Relaxed structures from a DFT study of an O vacancy near the interface of Hf0.5Zr0.5O2/SiO2 on Si(001)

They can include metastable forms and reference structures, such as a clean host or a free molecule. Learned potentials proposed many of the starting structures, and made any amorphous part.

A periodic cell (H4Hf17O129Si122Zr16, charge +2), relaxed in r2SCAN:
288
Lattice="10.8885 0 0 0 10.8885 0 1.0861 -0.355 38.0228" pbc="T T T"
O 2.862 2.757 0.089
O 8.333 8.125 0.172
Si 4.027 3.893 0.315
Si 9.46 9.298 0.288
Si 1.608 1.76 0.428
Si 2 7.064 0.43
Si 4.101 9.387 0.419
Si 7.508 1.793 0.525
Si 7.208 7.007 0.549
Si 9.177 3.586 0.598
Si 2.833 0.065 1.609
Si 5.68 2.787 1.631
Si 0.242 8.177 1.566
Si 8.472 0.042 1.719
Si 8.32 5.396 1.804
Si 3.027 5.48 1.761
Si 5.631 8.225 1.769
Si 0.105 2.786 1.852
Si 4.277 1.394 2.972
Si 9.789 6.809 3.012
Si 1.537 9.556 3.012
Si 1.555 4.171 3.092
Si 7.034 9.597 3.067
Si 9.785 1.314 3.193
Si 6.933 4.107 3.153
Si 4.351 6.823 3.153
Si 5.63 0.052 4.396
Si 2.934 2.75 4.382
Si 8.354 2.721 4.446
Si 2.917 8.21 4.401
Si 8.406 8.182 4.38
Si 0.258 -0.031 4.5
Si 0.217 5.509 4.459
Si 5.656 5.473 4.54
Si 1.611 1.387 5.797
Si 6.987 1.382 5.793
Si 4.257 4.093 5.808
Si 9.735 4.107 5.787
Si 7.064 6.847 5.813
Si 1.575 6.864 5.796
Si 9.741 9.514 5.804
Si 4.29 9.562 5.776
Si 8.367 0.012 7.122
Si 0.22 2.744 7.141
Si 5.642 2.747 7.149
Si 2.918 5.486 7.143
Si 5.668 8.204 7.146
Si 2.955 0.034 7.172
Si 8.398 5.465 7.176
Si 0.211 8.177 7.175
Si 4.321 1.394 8.534
Si 9.724 1.375 8.485
Si 1.57 4.13 8.502
Si 7.005 4.098 8.51
Si 4.301 6.822 8.502
Si 9.752 6.823 8.549
Si 1.576 9.543 8.512
Si 7.035 9.56 8.513
Si 11.062 -0.006 9.842
Si 2.962 2.798 9.848
Si 5.702 0.038 9.878
Si 8.355 2.721 9.861
Si 5.655 5.461 9.874
Si 11.107 5.458 9.896
Si 2.957 8.192 9.867
Si 8.376 8.193 9.89
Si 1.569 1.393 11.086
Si 9.694 4.096 11.207
Si 1.592 6.834 11.232
Si 6.999 6.83 11.234
Si 4.361 9.548 11.206
Si 7.037 1.371 11.298
Si 4.326 4.117 11.285
Si 9.714 9.551 11.283
Si 2.975 0.095 12.412
Si 11.069 2.668 12.448
Si 2.972 5.525 12.617
Si 8.351 5.475 12.586
Si 5.69 8.197 12.64
Si 11.118 8.187 12.595
Si 8.339 -0.023 12.713
Si 5.689 2.74 12.669
Si 1.539 4.051 13.728
Si 1.679 9.619 13.764
Si 4.293 1.317 13.938
Si 9.741 6.827 13.95
Si 9.797 1.338 13.95
Si 7.029 4.132 14.041
Si 4.266 6.928 14.052
Si 7.008 9.497 14.169
Si 2.64 2.519 15.069
Si 10.949 5.194 15.088
Si 0.575 0.199 15.183
Si 8.745 2.988 15.208
Si 3.294 8.776 15.228
Si 5.866 5.78 15.311
Si 5.101 10.41 15.258
Si 8.242 7.861 15.469
O 1.584 1.403 15.647
O 9.862 4.098 15.729
O 7.067 6.777 15.803
H 0.855 5.827 16.168
O 3.097 3.329 16.413
O 8.184 2.219 16.55
O 11.217 10.261 16.593
H 5.369 -0.044 16.662
O 5.116 5.411 16.721
O 2.502 8.638 16.703
O 8.911 8.127 16.969
Si 1.302 9.356 17.536
Si 2.61 3.391 17.944
Si 7.871 2.747 18.035
O 6.491 3.586 17.966
O 10.029 5.931 17.99
O 1.081 3.978 18.064
Si 5.307 4.674 18.124
Si 9.797 7.525 18.186
O 11.236 8.258 18.255
O 2.687 1.915 18.588
O 9.238 3.49 18.561
Si 10.521 4.512 18.604
O 3.829 4.224 18.657
O 1.995 10.246 18.712
O 7.471 1.543 19.021
O 5.915 5.628 19.303
Si 2.083 0.756 19.505
O 9.026 7.742 19.647
O 0.58 1.253 19.909
O 6.651 10.106 20.007
O 10.779 4.783 20.19
Si 7.534 0.57 20.281
O 9.122 0.238 20.485
Si 6.376 5.227 20.792
O 2.95 0.592 20.873
Si 10.397 1.018 21.057
O 7.836 4.612 21.098
Si 9.226 8.009 21.226
Hf 6.004 8.808 21.3
O 5.315 4.16 21.45
O 6.344 6.686 21.533
O 10.396 8.971 21.612
O 7.083 1.215 21.694
O 3.279 5.767 21.692
Zr 9.754 4.479 21.758
O 10.045 2.408 21.902
O 4.16 8.249 21.982
O 7.865 8.578 22.042
O 9.382 6.617 22.124
O 2.879 3.149 22.178
Si 3.921 4.371 22.195
O 1.563 7.677 22.22
O 11.047 0.283 22.368
Si 3.035 7.177 22.422
O 5.438 10.259 22.625
Hf 3.174 1.046 22.752
O 11.316 4.798 23.148
Zr 0.718 9.238 23.156
Zr 7.594 6.642 23.325
O 2.617 9.996 23.332
Hf 6.604 0.825 23.57
O 4.918 1.917 23.641
O 1.623 1.812 23.748
O 6.455 5.013 23.836
Hf 10.454 1.537 23.937
O 3.864 4.588 23.864
O 8.425 1.966 24.026
O 8.862 4.875 23.966
Hf 1.877 3.822 24.145
O 3.347 7.169 24.107
O 5.887 7.595 24.113
Zr 4.464 9.178 24.17
Zr 10.456 6.041 24.712
O 11.501 7.845 24.745
O 10.694 -0.233 24.844
O 8.725 7.478 24.817
Zr 7.508 3.621 24.962
Hf 5.028 5.916 25.017
O 6.27 10.135 24.967
O 3.734 0.315 25.203
O 11.003 3.061 25.252
O 1.396 5.45 25.476
O 6.611 1.671 25.604
Zr 4.573 2.178 25.807
O 2.72 3.023 25.924
O 5.619 4.028 25.971
Hf 2.171 7.271 26.064
O 3.742 8.713 26.103
O 6.702 6.298 26.378
O 3.775 5.975 26.59
O 9.795 6 26.611
O 8.661 9.757 26.611
Zr 6.846 -0.241 26.84
Hf 8.328 7.6 26.802
O 8.026 3.747 26.913
Hf 10.58 10.385 26.872
O 1.337 9.089 26.964
Zr 3.09 10.427 27.003
O 1.514 0.774 27.087
O 9.99 1.442 27.141
Hf 0.96 2.707 27.083
O 4.803 0.846 27.459
O 6.538 8.807 27.677
Zr 6.484 4.979 27.919
O 10.023 7.934 28.043
O 1.827 6.72 28.096
O 10.452 3.929 28.195
O 7.38 1.137 28.321
Hf 8.874 2.628 28.251
O 2.247 3.54 28.45
O 4.977 3.617 28.503
Zr 3.332 5.301 28.56
O 8.076 6.125 28.593
Hf 10.028 5.891 28.725
O 5.177 6.344 28.933
O 2.883 9.616 28.984
O 10.727 10.266 29
Zr 0.922 8.438 29.056
Zr 5.622 1.825 29.34
O 7.431 3.419 29.535
Hf 5.726 8.277 29.479
O 11.393 1.944 29.846
O 5.457 10.489 29.815
O 3.691 1.49 29.962
O 11.018 6.936 30.2
Hf 2.235 2.881 30.4
O 2.786 4.995 30.444
O 7.287 8.051 30.516
Hf 3.657 10.317 30.659
Zr 11.116 0.218 30.809
O 9.575 4.513 30.817
O 4.42 8.443 31.026
O 1.132 9.252 31.017
O 5.796 2.649 31.372
Zr 7.785 3.552 31.541
O 2.071 0.824 31.729
O 1.036 3.644 31.934
O 8.085 1.685 32.096
Si 10.548 4.457 32.114
O 6.993 5.22 32.138
Si 7.652 8.406 32.051
O 3.44 3.36 32.215
O 9.906 -0.035 32.323
Hf 11.129 7.825 32.281
O 9.131 7.882 32.301
O 7.437 9.992 32.265
O 2.368 7.201 32.385
Zr 2.473 5.177 32.64
Si 4.806 2.665 32.661
O 11.159 5.82 32.713
Si 8.392 0.283 32.833
O 3.29 9.864 32.862
O 4.348 1.146 33.033
O 6.45 7.722 33.001
Hf 4.006 7.965 33.145
Si 2.849 0.5 33.161
O 9.641 3.675 33.227
O 4.695 5.985 33.163
Si 6.324 6.075 33.316
O 5.472 3.386 33.957
O 11.179 8.717 34.029
O 8.128 0.323 34.424
O 1.938 0.838 34.402
O 2.348 5.242 34.568
O 7.193 5.847 34.648
Si 9.936 3.515 34.894
O 3.329 7.648 34.962
O 11.453 2.903 35.143
O 9.209 7.539 35.33
O 3.449 2.646 35.369
O 8.672 2.643 35.353
O 9.653 5.001 35.43
Si 1.933 2.019 35.546
Si 5.076 2.889 35.51
Si 10.712 8.191 35.493
Si 7.744 1.337 35.637
O 6.131 1.635 35.645
Si 8.478 6.124 35.636
Si 2.366 6.488 35.62
O 11.748 7.009 35.865
O 5.414 3.907 36.718
O 10.787 9.292 36.696
O 1.87 1.315 36.987
O 2.818 5.901 37.046
O 8.189 0.778 37.064
O 7.835 6.049 37.107
H 5.832 9.589 37.218
H 10.745 3.653 37.287
O 4.114 7.884 37.956

A periodic cell (H4Hf17O129Si122Zr16, charge +2), relaxed in r2SCAN:
288
Lattice="10.8885 0 0 0 10.8885 0 1.0861 -0.355 38.0228" pbc="T T T"
O 2.866 2.744 0.14
O 8.324 8.116 0.191
Si 9.463 9.275 0.243
Si 4.049 3.864 0.265
Si 1.606 1.745 0.408
Si 2.015 7.057 0.372
Si 4.116 9.397 0.402
Si 7.208 6.971 0.474
Si 7.522 1.81 0.577
Si 9.198 3.588 0.594
Si 0.25 8.161 1.541
Si 2.842 0.062 1.61
Si 8.496 0.026 1.717
Si 5.684 2.796 1.66
Si 3.045 5.47 1.718
Si 5.645 8.203 1.733
Si 8.323 5.393 1.791
Si 0.114 2.775 1.852
Si 4.281 1.389 2.971
Si 9.794 6.805 2.987
Si 1.539 9.545 2.991
Si 7.045 9.578 3.037
Si 1.575 4.167 3.062
Si 4.355 6.816 3.12
Si 9.797 1.305 3.19
Si 6.939 4.119 3.156
Si 5.642 0.037 4.384
Si 2.94 2.748 4.383
Si 8.361 2.718 4.445
Si 0.224 5.5 4.44
Si 2.923 8.202 4.387
Si 8.414 8.175 4.373
Si 0.269 -0.041 4.498
Si 5.656 5.48 4.538
Si 1.616 1.383 5.79
Si 6.992 1.373 5.781
Si 4.263 4.093 5.802
Si 9.745 4.103 5.775
Si 7.068 6.847 5.805
Si 1.579 6.855 5.779
Si 9.746 9.508 5.794
Si 4.296 9.555 5.76
Si 8.372 0.007 7.124
Si 0.224 2.74 7.144
Si 5.648 2.74 7.148
Si 2.92 5.482 7.144
Si 5.672 8.203 7.147
Si 2.962 0.028 7.17
Si 8.403 5.46 7.173
Si 0.216 8.169 7.171
Si 4.324 1.391 8.53
Si 9.725 1.372 8.482
Si 1.572 4.126 8.5
Si 7.009 4.094 8.504
Si 4.304 6.821 8.497
Si 9.753 6.82 8.543
Si 1.58 9.539 8.504
Si 7.036 9.557 8.511
Si 11.065 -0.01 9.846
Si 5.703 0.037 9.886
Si 8.356 2.717 9.871
Si 2.964 2.795 9.855
Si 5.658 5.457 9.879
Si 11.107 5.455 9.901
Si 2.959 8.191 9.872
Si 8.377 8.188 9.896
Si 1.571 1.388 11.087
Si 9.693 4.097 11.209
Si 1.593 6.833 11.231
Si 6.998 6.827 11.238
Si 4.363 9.545 11.209
Si 7.035 1.369 11.303
Si 4.327 4.115 11.287
Si 9.714 9.549 11.281
Si 2.974 0.095 12.43
Si 11.07 2.666 12.46
Si 2.973 5.527 12.625
Si 8.348 5.471 12.605
Si 11.117 8.184 12.603
Si 8.337 -0.028 12.721
Si 5.687 2.74 12.684
Si 5.689 8.195 12.656
Si 1.537 4.056 13.728
Si 1.676 9.615 13.768
Si 9.793 1.334 13.949
Si 4.29 1.321 13.953
Si 9.742 6.826 13.955
Si 7.02 4.131 14.055
Si 4.257 6.934 14.063
Si 7.008 9.495 14.178
Si 2.632 2.533 15.092
Si 10.951 5.196 15.104
Si 0.568 0.195 15.199
Si 8.739 2.978 15.226
Si 5.852 5.781 15.342
Si 3.283 8.784 15.255
Si 5.103 10.416 15.275
Si 8.249 7.859 15.491
O 1.575 1.406 15.63
O 9.859 4.093 15.702
O 7.068 6.776 15.784
H 0.86 5.825 16.18
O 3.069 3.352 16.422
O 8.185 2.205 16.552
O 11.211 10.256 16.592
H 5.385 -0.038 16.673
O 5.098 5.441 16.743
O 2.491 8.652 16.713
O 8.916 8.121 16.972
Si 1.291 9.366 17.57
O 6.49 3.606 17.9
Si 7.86 2.754 18.043
Si 2.598 3.399 17.973
O 10.033 5.93 17.986
O 1.072 3.993 18.082
Si 5.31 4.683 18.148
Si 9.788 7.519 18.216
O 11.227 8.258 18.257
O 9.232 3.496 18.535
O 2.681 1.91 18.572
O 3.83 4.225 18.66
Si 10.511 4.52 18.65
O 1.981 10.268 18.72
O 7.426 1.558 19.013
O 5.93 5.617 19.317
Si 2.08 0.777 19.537
O 8.999 7.741 19.645
O 0.58 1.29 19.913
O 6.653 10.117 20.003
O 10.75 4.79 20.221
Si 7.534 0.58 20.279
O 9.131 0.276 20.428
Si 6.379 5.239 20.827
O 2.953 0.61 20.883
Si 10.387 1.046 21.061
O 7.834 4.601 21.092
Si 9.208 8.023 21.234
Hf 6.005 8.841 21.335
O 5.304 4.182 21.467
O 6.362 6.705 21.543
O 10.397 8.983 21.553
O 7.113 1.238 21.688
O 3.278 5.786 21.693
Zr 9.732 4.498 21.823
O 10.026 2.432 21.9
O 4.152 8.273 21.948
O 9.351 6.633 22.12
O 7.871 8.617 22.055
O 2.863 3.168 22.182
Si 3.905 4.387 22.213
O 1.554 7.699 22.186
O 11.022 0.303 22.361
Si 3.026 7.205 22.408
O 5.422 10.311 22.615
Hf 3.156 1.066 22.788
Zr 0.689 9.248 23.134
O 11.304 4.822 23.175
O 2.582 9.999 23.305
Zr 7.592 6.665 23.375
Hf 6.604 0.898 23.57
O 4.904 1.964 23.613
O 1.599 1.841 23.75
O 3.851 4.61 23.876
O 6.474 5.022 23.885
Hf 10.439 1.58 23.956
O 8.864 4.899 23.992
O 8.423 2.037 24.059
O 3.34 7.209 24.087
O 5.876 7.639 24.094
Hf 1.857 3.848 24.189
Zr 4.442 9.227 24.157
O 11.485 7.854 24.718
O 10.633 -0.213 24.796
Zr 10.437 6.047 24.781
O 8.738 7.508 24.833
O 6.266 10.195 24.936
Hf 5.02 5.949 25.006
O 3.715 0.341 25.116
Zr 7.54 3.661 25.127
O 11.004 3.093 25.296
O 1.395 5.487 25.512
O 6.6 1.726 25.594
Zr 4.551 2.222 25.758
O 2.715 3.035 25.925
O 5.583 4.059 26.003
Hf 2.155 7.333 26.049
O 3.714 8.772 26.08
O 6.71 6.32 26.335
O 3.777 6.046 26.571
O 8.644 9.788 26.588
O 9.748 6.002 26.658
Zr 6.845 -0.203 26.807
Hf 8.309 7.633 26.826
Hf 10.553 10.462 26.83
O 1.475 0.81 26.949
O 1.268 9.138 26.922
Zr 3.039 10.478 26.965
O 9.949 1.503 27.125
O 7.949 3.749 27.114
Hf 0.96 2.757 27.176
O 4.739 0.878 27.396
O 6.527 8.838 27.629
Zr 6.452 5.028 27.909
O 1.86 6.871 28.09
O 9.949 7.934 28.097
O 7.315 1.2 28.271
O 10.436 3.958 28.251
O 2.343 3.71 28.37
Hf 8.946 2.513 28.467
O 5.092 3.639 28.633
Zr 3.315 5.51 28.572
O 7.994 6.187 28.631
Hf 9.936 5.878 28.82
O 5.16 6.451 28.925
O 2.778 9.667 28.942
O 10.605 10.351 28.942
Zr 11.702 8.524 29.049
Zr 5.581 1.77 29.294
O 11.726 1.907 29.468
Hf 5.77 8.36 29.465
O 5.387 10.466 29.738
O 3.677 1.461 29.952
O 11.055 6.943 30.194
Hf 2.335 2.954 30.282
O 9.168 1.904 30.385
O 2.822 5.1 30.44
O 7.379 8.222 30.456
Hf 3.555 10.326 30.611
Zr 10.885 0.476 30.69
O 9.543 4.648 30.798
O 4.412 8.47 30.986
O 0.936 9.369 30.975
O 5.9 2.497 31.303
Zr 7.952 3.188 31.617
O 1.959 0.85 31.696
O 1.051 3.656 31.766
Si 10.579 4.497 32.023
Si 7.71 8.394 32.026
O 3.541 3.378 32.096
O 7.057 4.944 32.106
Hf 11.169 7.854 32.224
O 2.398 7.206 32.349
O 9.176 7.844 32.279
O 9.867 0.104 32.393
O 7.458 9.935 32.432
Si 4.856 2.595 32.572
Zr 2.526 5.17 32.571
O 11.218 5.81 32.699
O 7.776 1.665 32.831
O 6.499 7.582 32.842
O 3.214 9.833 32.793
O 4.28 1.117 32.953
O 4.725 5.937 33.042
Hf 4.067 7.95 33.047
Si 8.405 0.2 33.074
Si 2.767 0.475 33.082
O 9.747 3.588 33.14
Si 6.377 5.93 33.162
O 5.459 3.315 33.908
O 11.195 8.72 34.005
O 1.947 0.781 34.402
O 2.42 5.209 34.528
O 7.206 5.806 34.564
O 8.282 0.015 34.694
Si 9.995 3.432 34.81
O 3.416 7.623 34.905
O 11.525 2.89 35.135
O 8.815 2.487 35.342
O 9.258 7.464 35.313
O 3.504 2.552 35.397
Si 5.132 2.801 35.441
O 9.647 4.906 35.359
Si 10.749 8.148 35.438
Si 1.973 1.967 35.517
Si 8.493 6.053 35.54
Si 2.437 6.474 35.539
O 6.213 1.572 35.595
Si 7.823 1.232 35.659
O 11.82 7.001 35.829
O 5.459 3.812 36.684
O 10.796 9.243 36.672
O 1.877 1.29 36.987
O 2.872 5.902 36.999
O 7.871 5.998 37.043
O 8.146 0.798 37.171
H 5.846 9.611 37.212
H 10.772 3.654 37.288
O 4.116 7.905 37.962

A periodic cell (H4Hf17O129Si122Zr16, charge +1, net moment 1 μB), relaxed in r2SCAN:
288
Lattice="10.8885 0 0 0 10.8885 0 1.0861 -0.355 38.0228" pbc="T T T"
O 2.865 2.753 0.117
O 8.334 8.125 0.193
Si 4.032 3.889 0.313
Si 9.467 9.293 0.278
Si 1.61 1.753 0.431
Si 2.005 7.06 0.415
Si 4.108 9.387 0.425
Si 7.512 1.787 0.523
Si 7.209 7.003 0.547
Si 9.181 3.581 0.603
Si 2.836 0.061 1.615
Si 5.686 2.783 1.631
Si 0.247 8.17 1.559
Si 8.479 0.036 1.716
Si 8.32 5.391 1.806
Si 3.029 5.478 1.756
Si 5.635 8.219 1.774
Si 0.107 2.779 1.858
Si 4.282 1.391 2.974
Si 9.793 6.806 3.009
Si 1.538 9.548 3.012
Si 1.56 4.167 3.091
Si 7.04 9.594 3.067
Si 9.786 1.308 3.196
Si 6.934 4.102 3.156
Si 4.351 6.818 3.154
Si 5.634 0.046 4.398
Si 2.936 2.746 4.383
Si 8.355 2.716 4.449
Si 2.918 8.204 4.403
Si 8.41 8.177 4.38
Si 0.259 -0.038 4.501
Si 0.219 5.504 4.458
Si 5.656 5.467 4.541
Si 1.613 1.382 5.798
Si 6.988 1.376 5.797
Si 4.258 4.088 5.812
Si 9.738 4.102 5.788
Si 7.065 6.842 5.813
Si 1.575 6.858 5.799
Si 9.742 9.507 5.807
Si 4.292 9.557 5.777
Si 8.368 0.005 7.126
Si 0.221 2.738 7.143
Si 2.918 5.48 7.146
Si 5.669 8.198 7.147
Si 2.956 0.028 7.174
Si 5.643 2.741 7.153
Si 8.399 5.459 7.178
Si 0.211 8.17 7.178
Si 4.321 1.389 8.538
Si 9.725 1.368 8.489
Si 1.569 4.123 8.506
Si 7.006 4.092 8.514
Si 4.302 6.816 8.505
Si 1.576 9.537 8.515
Si 7.035 9.553 8.517
Si 9.751 6.816 8.553
Si 11.062 -0.013 9.846
Si 5.7 0.032 9.882
Si 8.355 2.714 9.866
Si 2.961 2.792 9.854
Si 11.105 5.45 9.9
Si 5.655 5.454 9.878
Si 2.957 8.186 9.87
Si 8.375 8.185 9.895
Si 1.568 1.386 11.092
Si 9.692 4.088 11.213
Si 1.591 6.827 11.235
Si 6.997 6.822 11.24
Si 4.36 9.542 11.211
Si 7.036 1.365 11.302
Si 4.325 4.111 11.29
Si 9.713 9.544 11.286
Si 2.972 0.088 12.42
Si 11.067 2.66 12.455
Si 2.971 5.52 12.622
Si 8.347 5.465 12.593
Si 5.688 8.191 12.645
Si 11.117 8.179 12.599
Si 8.337 -0.031 12.717
Si 5.687 2.734 12.675
Si 1.538 4.044 13.732
Si 1.676 9.611 13.771
Si 4.29 1.311 13.945
Si 9.793 1.328 13.956
Si 7.023 4.124 14.05
Si 9.74 6.817 13.952
Si 4.262 6.926 14.058
Si 7.008 9.488 14.174
Si 2.637 2.516 15.079
Si 10.948 5.186 15.093
Si 0.57 0.188 15.194
Si 8.738 2.974 15.216
Si 3.289 8.773 15.242
Si 5.857 5.775 15.321
Si 5.101 10.404 15.264
Si 8.244 7.851 15.476
O 1.579 1.397 15.638
O 9.857 4.087 15.716
O 7.065 6.769 15.796
H 0.856 5.817 16.169
O 3.084 3.323 16.422
O 8.18 2.203 16.551
O 11.219 10.257 16.602
H 5.374 -0.048 16.664
O 5.098 5.419 16.723
O 2.501 8.642 16.711
O 8.919 8.115 16.964
Si 1.302 9.358 17.56
O 6.49 3.598 17.925
Si 7.859 2.743 18.039
Si 2.603 3.379 17.962
O 10.034 5.921 17.978
O 1.074 3.967 18.071
Si 5.303 4.676 18.128
Si 9.795 7.512 18.196
O 11.234 8.249 18.255
O 9.232 3.481 18.544
O 2.691 1.9 18.592
Si 10.514 4.505 18.623
O 3.826 4.219 18.655
O 1.997 10.247 18.727
O 7.427 1.549 19.018
O 5.914 5.626 19.298
Si 2.098 0.753 19.542
O 9.009 7.726 19.637
O 0.596 1.256 19.927
O 6.646 10.094 19.987
O 10.762 4.784 20.198
Si 7.532 0.555 20.269
O 9.131 0.247 20.409
Si 6.376 5.235 20.796
O 2.971 0.591 20.895
Si 10.381 1.019 21.05
O 7.833 4.602 21.069
Si 9.217 8.008 21.221
Hf 5.994 8.821 21.316
O 5.315 4.169 21.445
O 6.356 6.695 21.524
O 10.409 8.959 21.555
O 7.116 1.183 21.692
O 3.276 5.76 21.698
Zr 9.735 4.479 21.781
O 10.03 2.414 21.881
O 4.146 8.242 21.949
O 7.868 8.596 22.038
O 9.362 6.62 22.118
O 2.889 3.147 22.187
Si 3.929 4.37 22.212
O 1.549 7.66 22.213
O 10.982 0.27 22.369
Si 3.027 7.176 22.419
O 5.416 10.27 22.613
Hf 3.208 1.04 22.798
O 11.303 4.806 23.135
Zr 0.703 9.232 23.14
Zr 7.582 6.657 23.344
O 2.584 9.982 23.3
Hf 6.609 0.82 23.578
O 4.964 1.955 23.608
O 1.613 1.805 23.735
O 6.437 5.025 23.838
Hf 10.441 1.541 23.938
O 3.862 4.597 23.875
O 8.42 1.976 24.013
O 8.844 4.881 23.96
Hf 1.871 3.827 24.133
O 3.338 7.183 24.102
O 5.876 7.603 24.098
Zr 4.441 9.193 24.179
Zr 10.45 6.046 24.709
O 11.485 7.859 24.735
O 10.69 -0.226 24.839
O 8.721 7.492 24.816
Zr 7.46 3.612 24.959
Hf 5.02 5.929 25.034
O 6.298 10.125 24.951
O 3.78 0.294 25.076
O 10.988 3.083 25.23
O 1.392 5.477 25.454
O 6.615 1.671 25.603
Zr 4.521 2.146 25.805
O 2.678 3.073 25.911
O 5.612 4.06 26.016
Hf 2.161 7.307 26.062
O 3.745 8.73 26.099
O 6.689 6.335 26.381
O 3.755 6 26.598
O 9.799 6.018 26.608
O 8.67 9.763 26.613
Zr 6.839 -0.215 26.828
Hf 8.323 7.628 26.806
O 8.027 3.772 26.893
Hf 10.583 10.403 26.863
O 1.324 9.106 26.959
Zr 3.119 10.512 26.977
O 1.482 0.802 27.094
O 9.976 1.467 27.11
Hf 0.955 2.733 27.061
O 4.9 0.772 27.477
O 6.556 8.819 27.688
Zr 6.471 4.986 27.907
O 10.019 7.948 28.049
O 1.798 6.723 28.091
Hf 8.87 2.647 28.223
O 10.453 3.944 28.197
O 7.415 1.139 28.339
O 2.239 3.551 28.449
O 4.955 3.654 28.548
Zr 3.331 5.311 28.553
O 8.082 6.129 28.587
Hf 10.034 5.913 28.706
O 5.169 6.366 28.931
Zr 0.931 8.458 29.036
O 2.877 9.617 28.965
O 10.721 10.28 29.007
Zr 5.624 1.809 29.297
O 7.422 3.435 29.517
Hf 5.727 8.293 29.469
O 3.678 1.481 29.931
O 11.394 1.956 29.868
O 5.456 10.485 29.854
O 11.011 6.96 30.207
Hf 2.242 2.884 30.385
O 2.766 5.01 30.447
O 7.284 8.059 30.52
Hf 3.638 10.312 30.638
Zr 11.118 0.225 30.803
O 9.579 4.492 30.837
O 4.406 8.434 31.026
O 1.151 9.264 31.014
O 5.804 2.628 31.37
Zr 7.775 3.549 31.508
O 2.08 0.829 31.733
O 1.048 3.634 31.951
Si 7.655 8.415 32.048
O 8.108 1.699 32.107
Si 10.555 4.442 32.125
O 7.006 5.216 32.145
O 3.457 3.367 32.204
Hf 11.131 7.819 32.248
O 9.917 -0.04 32.331
O 9.131 7.888 32.31
O 7.442 10 32.279
O 2.365 7.2 32.385
Zr 2.474 5.176 32.619
Si 4.815 2.662 32.653
O 11.16 5.816 32.709
Si 8.406 0.289 32.83
O 3.297 9.866 32.873
O 6.456 7.726 33.003
O 4.349 1.158 33.065
Hf 4.011 7.967 33.117
Si 2.855 0.501 33.159
O 4.704 5.986 33.16
O 9.667 3.666 33.257
Si 6.332 6.079 33.31
O 5.475 3.386 33.959
O 11.188 8.705 34.02
O 8.144 0.333 34.428
O 1.945 0.841 34.407
O 2.355 5.237 34.561
O 7.198 5.852 34.651
Si 9.95 3.517 34.908
O 3.343 7.649 34.956
O 11.464 2.904 35.18
O 9.218 7.538 35.345
O 3.458 2.643 35.396
O 8.691 2.646 35.394
Si 5.084 2.888 35.502
O 9.659 5 35.456
Si 10.728 8.183 35.477
Si 7.757 1.34 35.638
Si 1.943 2.014 35.55
Si 8.482 6.124 35.634
Si 2.381 6.488 35.599
O 6.145 1.639 35.656
O 11.765 7.01 35.877
O 5.419 3.9 36.724
O 10.791 9.284 36.693
O 1.88 1.304 36.995
O 2.833 5.902 37.036
O 8.187 0.767 37.072
O 7.834 6.052 37.109
H 5.844 9.593 37.231
H 10.764 3.659 37.304
O 4.121 7.886 37.966
